Relaxed structures: I41md TaP(101) on Fm-3m TaN(100)

3 cells of TaP(101) on 6 of TaN(100), with [1-1-1] along [011]; the film is strained by +1.9% and −3.7% in the plane and +0.9% along its normal. The learned potential PET-MAD placed the film on the substrate, for up to three pairs of terminations. DFT then relaxed up to 6 Å on each side of the interface, with the rest of the substrate held and the rest of the film rigid, and the same atoms of each slab alone.

The interface (36 N, 24 P and 60 Ta atoms), relaxed in r2SCAN+rVV10:
120
Lattice="-6.2063 0 0 -3.1032 -9.3095 0 0 0 40.32" pbc="T T F"
N -6.484 -6.307 7.444
N -3.381 -6.307 7.444
N -6.484 -3.204 7.444
N -3.381 -3.204 7.444
N -3.381 -0.101 7.444
N -0.277 -0.101 7.444
Ta -8.037 -7.862 7.805
Ta -4.934 -7.862 7.805
Ta -4.934 -4.759 7.805
Ta -1.831 -4.759 7.805
Ta -4.934 -1.655 7.805
Ta -1.831 -1.655 7.805
Ta -6.444 -6.285 9.73
Ta -3.341 -6.285 9.73
Ta -6.444 -3.182 9.73
Ta -3.341 -3.182 9.73
Ta -3.341 -0.079 9.73
Ta -0.238 -0.079 9.73
N -7.995 -7.833 9.982
N -4.892 -7.833 9.982
N -4.892 -4.73 9.982
N -1.789 -4.73 9.982
N -4.892 -1.627 9.982
N -1.789 -1.627 9.982
N -6.507 -6.299 11.985
N -3.404 -6.299 11.985
N -6.507 -3.196 11.985
N -3.404 -3.196 11.985
N -3.404 -0.093 11.985
N -0.301 -0.093 11.985
Ta -8.05 -7.848 12.196
Ta -4.947 -7.848 12.196
Ta -4.947 -4.745 12.196
Ta -1.844 -4.745 12.196
Ta -4.947 -1.641 12.196
Ta -1.844 -1.641 12.196
Ta -6.494 -9.216 14.232
Ta -6.498 -6.446 14.241
Ta -3.304 -6.143 14.19
Ta -3.347 -3.388 14.2
N -4.747 -7.832 14.282
N -5.067 -4.775 14.342
Ta -6.465 -3.044 14.252
N -4.711 -1.656 14.316
N -1.987 -1.624 14.256
Ta -0.213 -0.218 14.256
N -8.172 -7.839 14.5
N -1.637 -4.732 14.467
N -3.295 -3.113 16.346
Ta -5.041 -7.868 16.398
N -3.426 -6.321 16.399
Ta -1.702 -1.615 16.363
N -6.464 -6.294 16.461
Ta -4.826 -4.68 16.496
Ta -4.919 -1.629 16.47
N -3.392 -0.094 16.459
N -6.457 -3.224 16.551
N -0.237 -0.032 16.578
Ta -8.068 -7.801 16.745
Ta -1.86 -4.771 16.704
N -1.859 -1.643 18.433
N -4.976 -7.874 18.504
Ta -3.263 -6.329 18.641
N -4.978 -4.801 18.569
Ta -3.329 -3.249 18.575
N -4.822 -1.616 18.563
Ta -0.318 -0.211 18.87
N -7.873 -7.881 18.964
N -1.666 -4.877 18.985
Ta -6.467 -3.26 18.961
Ta -3.322 -0.075 19.325
Ta -6.284 -6.357 19.403
P -2.818 -2.809 20.947
P -4.659 -9.152 21.046
P -3.907 -6.085 20.987
Ta -8.602 -8.063 21.22
Ta -7.815 -4.954 21.354
Ta -6.641 -1.964 21.497
Ta -5.707 -7.193 22.159
Ta -4.642 -4.018 22.174
Ta -3.54 -0.898 22.208
P -7.886 -6.633 23.217
P -5.755 -0.387 23.223
P -6.862 -3.607 23.264
P -4.74 -5.754 24.029
P -5.725 -8.843 24.078
P -3.681 -2.648 24.052
Ta -3.486 -7.804 24.596
Ta -2.477 -4.726 24.591
Ta -1.399 -1.614 24.588
Ta -6.555 -6.905 25.38
Ta -5.507 -3.806 25.381
Ta -4.472 -0.694 25.385
P -2.558 -6.388 26.465
P -1.523 -3.284 26.465
P -0.489 -0.181 26.465
P -6.642 -8.588 27.26
P -5.608 -5.485 27.26
P -4.573 -2.381 27.26
Ta -4.389 -7.552 27.793
Ta -3.355 -4.449 27.793
Ta -2.32 -1.346 27.793
Ta -7.431 -6.653 28.597
Ta -6.397 -3.55 28.597
Ta -5.362 -0.447 28.597
P -4.499 -9.23 29.622
P -3.465 -6.127 29.622
P -2.43 -3.024 29.622
P -7.537 -8.33 30.523
P -6.503 -5.227 30.523
P -5.468 -2.124 30.523
Ta -5.239 -7.309 31.026
Ta -4.205 -4.205 31.026
Ta -3.171 -1.102 31.026
Ta -2.234 -6.355 31.656
Ta -1.2 -3.252 31.656
Ta -0.165 -0.149 31.656
P -5.266 -9.061 32.904
P -4.231 -5.958 32.904
P -3.197 -2.855 32.904

The strained slab of I41md TaP(101) alone (24 P and 24 Ta atoms), relaxed in r2SCAN+rVV10:
48
Lattice="-6.2063 0 0 -3.1032 -9.3095 0 0 0 25.6" pbc="T T F"
P -4.852 -9.026 6.815
P -3.817 -5.923 6.815
P -2.783 -2.82 6.815
Ta -8.864 -7.999 7.423
Ta -7.83 -4.896 7.423
Ta -6.796 -1.793 7.423
Ta -5.665 -7.07 8.097
Ta -4.631 -3.966 8.097
Ta -3.596 -0.863 8.097
P -7.877 -6.589 9.19
P -6.842 -3.486 9.19
P -5.808 -0.383 9.19
P -5.771 -8.768 9.971
P -4.737 -5.665 9.971
P -3.702 -2.562 9.971
Ta -3.504 -7.737 10.518
Ta -2.469 -4.634 10.518
Ta -1.435 -1.531 10.518
Ta -6.561 -6.827 11.315
Ta -5.526 -3.724 11.315
Ta -4.492 -0.621 11.315
P -2.57 -6.308 12.401
P -1.536 -3.204 12.401
P -0.501 -0.101 12.401
P -6.654 -8.508 13.195
P -5.62 -5.405 13.195
P -4.585 -2.301 13.195
Ta -4.401 -7.472 13.729
Ta -3.367 -4.369 13.729
Ta -2.333 -1.266 13.729
Ta -7.443 -6.573 14.533
Ta -6.409 -3.47 14.533
Ta -5.374 -0.367 14.533
P -4.511 -9.15 15.557
P -3.477 -6.047 15.557
P -2.442 -2.944 15.557
P -7.549 -8.25 16.458
P -6.515 -5.147 16.458
P -5.481 -2.044 16.458
Ta -5.251 -7.229 16.962
Ta -4.217 -4.125 16.962
Ta -3.183 -1.022 16.962
Ta -2.246 -6.275 17.592
Ta -1.212 -3.172 17.592
Ta -0.177 -0.069 17.592
P -5.278 -8.981 18.84
P -4.243 -5.878 18.84
P -3.209 -2.775 18.84

The interface (36 N, 24 P and 60 Ta atoms), relaxed in r2SCAN+rVV10:
120
Lattice="-6.2063 0 0 -3.1032 -9.3095 0 0 0 38.4" pbc="T T F"
N -6.484 -6.307 6.633
N -3.381 -6.307 6.633
N -6.484 -3.204 6.633
N -3.381 -3.204 6.633
N -3.381 -0.101 6.633
N -0.277 -0.101 6.633
Ta -8.037 -7.862 6.994
Ta -4.934 -7.862 6.994
Ta -4.934 -4.759 6.994
Ta -1.831 -4.759 6.994
Ta -4.934 -1.655 6.994
Ta -1.831 -1.655 6.994
Ta -6.444 -6.285 8.919
Ta -3.341 -6.285 8.919
Ta -6.444 -3.182 8.919
Ta -3.341 -3.182 8.919
Ta -3.341 -0.079 8.919
Ta -0.238 -0.079 8.919
N -7.995 -7.833 9.17
N -4.892 -7.833 9.17
N -4.892 -4.73 9.17
N -1.789 -4.73 9.17
N -4.892 -1.627 9.17
N -1.789 -1.627 9.17
N -6.507 -6.299 11.174
N -3.404 -6.299 11.174
N -6.507 -3.196 11.174
N -3.404 -3.196 11.174
N -3.404 -0.093 11.174
N -0.301 -0.093 11.174
Ta -8.05 -7.848 11.385
Ta -4.947 -7.848 11.385
Ta -4.947 -4.745 11.385
Ta -1.844 -4.745 11.385
Ta -4.947 -1.641 11.385
Ta -1.844 -1.641 11.385
Ta -6.419 -6.385 13.407
Ta -3.377 -6.156 13.382
Ta -3.248 -3.271 13.364
Ta -6.541 -3.102 13.411
Ta -0.146 -0.126 13.39
Ta -3.456 -0.008 13.398
N -4.823 -7.879 13.573
N -1.677 -4.79 13.633
N -4.994 -4.672 13.581
N -4.834 -1.728 13.598
N -1.859 -1.528 13.593
N -8.093 -7.744 13.657
N -6.525 -9.273 15.595
N -6.449 -6.279 15.644
N -6.48 -3.16 15.638
N -3.239 -3.168 15.558
N -0.226 -0.188 15.634
N -3.391 -6.256 15.661
Ta -4.865 -7.864 15.802
Ta -4.871 -4.638 15.799
Ta -4.802 -1.671 15.831
Ta -8.138 -7.859 15.935
Ta -1.841 -4.77 15.878
Ta -1.863 -1.544 15.88
N -5.118 -4.764 17.834
Ta -3.439 -3.2 17.838
N -5.074 -7.771 17.873
Ta -3.516 -6.347 17.924
N -1.66 -1.752 17.929
Ta -3.314 -0.092 17.912
Ta -3.283 -9.297 17.972
N -7.931 -7.676 18.042
N -1.706 -4.624 17.951
N -5.016 -1.651 17.955
Ta -6.599 -6.172 18.719
Ta -6.376 -3.153 18.681
P -4.016 -3.458 20.238
P -4.803 -6.549 20.295
P -2.986 -0.449 20.312
P -2.965 -8.891 20.767
P -7.997 -5.767 20.869
P -0.881 -2.638 20.952
Ta -5.801 -4.68 21.542
Ta -6.833 -7.788 21.583
Ta -4.828 -1.574 21.613
Ta -3.619 -6.958 22.334
Ta -2.662 -3.846 22.312
Ta -1.613 -0.694 22.313
P -5.835 -6.4 23.413
P -4.835 -3.308 23.428
P -3.801 -0.197 23.427
P -3.737 -8.621 24.207
P -2.699 -5.509 24.196
P -1.682 -2.411 24.176
Ta -7.68 -7.572 24.742
Ta -6.654 -4.471 24.746
Ta -5.622 -1.375 24.751
Ta -4.53 -6.667 25.541
Ta -3.495 -3.564 25.541
Ta -2.461 -0.461 25.541
P -7.787 -9.26 26.618
P -6.753 -6.157 26.618
P -5.718 -3.054 26.618
P -4.686 -8.329 27.42
P -3.652 -5.226 27.42
P -2.618 -2.123 27.42
Ta -8.618 -7.305 27.899
Ta -7.583 -4.202 27.899
Ta -6.549 -1.098 27.899
Ta -5.451 -6.411 28.794
Ta -4.417 -3.308 28.794
Ta -3.382 -0.205 28.794
P -8.751 -8.972 29.707
P -7.717 -5.869 29.707
P -6.682 -2.766 29.707
P -5.565 -8.081 30.786
P -4.531 -4.978 30.786
P -3.497 -1.874 30.786
Ta -3.197 -7.061 31.096
Ta -2.163 -3.958 31.096
Ta -1.128 -0.855 31.096
Ta -7.653 -9.163 31.778
Ta -6.618 -6.06 31.778
Ta -5.584 -2.957 31.778

The strained slab of I41md TaP(101) alone (24 P and 24 Ta atoms), relaxed in r2SCAN+rVV10:
48
Lattice="-6.2063 0 0 -3.1032 -9.3095 0 0 0 25.6" pbc="T T F"
P -4.945 -6.702 7.036
P -3.91 -3.599 7.036
P -2.876 -0.496 7.036
P -9.107 -8.874 7.753
P -8.073 -5.771 7.753
P -7.039 -2.667 7.753
Ta -6.827 -7.826 8.313
Ta -5.792 -4.723 8.313
Ta -4.758 -1.62 8.313
Ta -3.67 -6.934 9.079
Ta -2.635 -3.83 9.079
Ta -1.601 -0.727 9.079
P -5.887 -6.41 10.196
P -4.853 -3.307 10.196
P -3.818 -0.204 10.196
P -3.778 -8.607 11.006
P -2.743 -5.504 11.006
P -1.709 -2.401 11.006
Ta -7.722 -7.575 11.553
Ta -6.688 -4.471 11.553
Ta -5.653 -1.368 11.553
Ta -4.566 -6.662 12.347
Ta -3.531 -3.558 12.347
Ta -2.497 -0.455 12.347
P -7.823 -9.255 13.424
P -6.789 -6.152 13.424
P -5.754 -3.049 13.424
P -4.722 -8.324 14.226
P -3.688 -5.221 14.226
P -2.654 -2.118 14.226
Ta -2.447 -7.3 14.705
Ta -1.413 -4.196 14.705
Ta -0.378 -1.093 14.705
Ta -5.487 -6.406 15.6
Ta -4.452 -3.303 15.6
Ta -3.418 -0.2 15.6
P -8.787 -8.967 16.513
P -7.753 -5.864 16.513
P -6.718 -2.76 16.513
P -5.601 -8.076 17.592
P -4.567 -4.973 17.592
P -3.533 -1.869 17.592
Ta -3.233 -7.056 17.902
Ta -2.198 -3.953 17.902
Ta -1.164 -0.85 17.902
Ta -7.689 -9.158 18.584
Ta -6.654 -6.055 18.584
Ta -5.62 -2.951 18.584
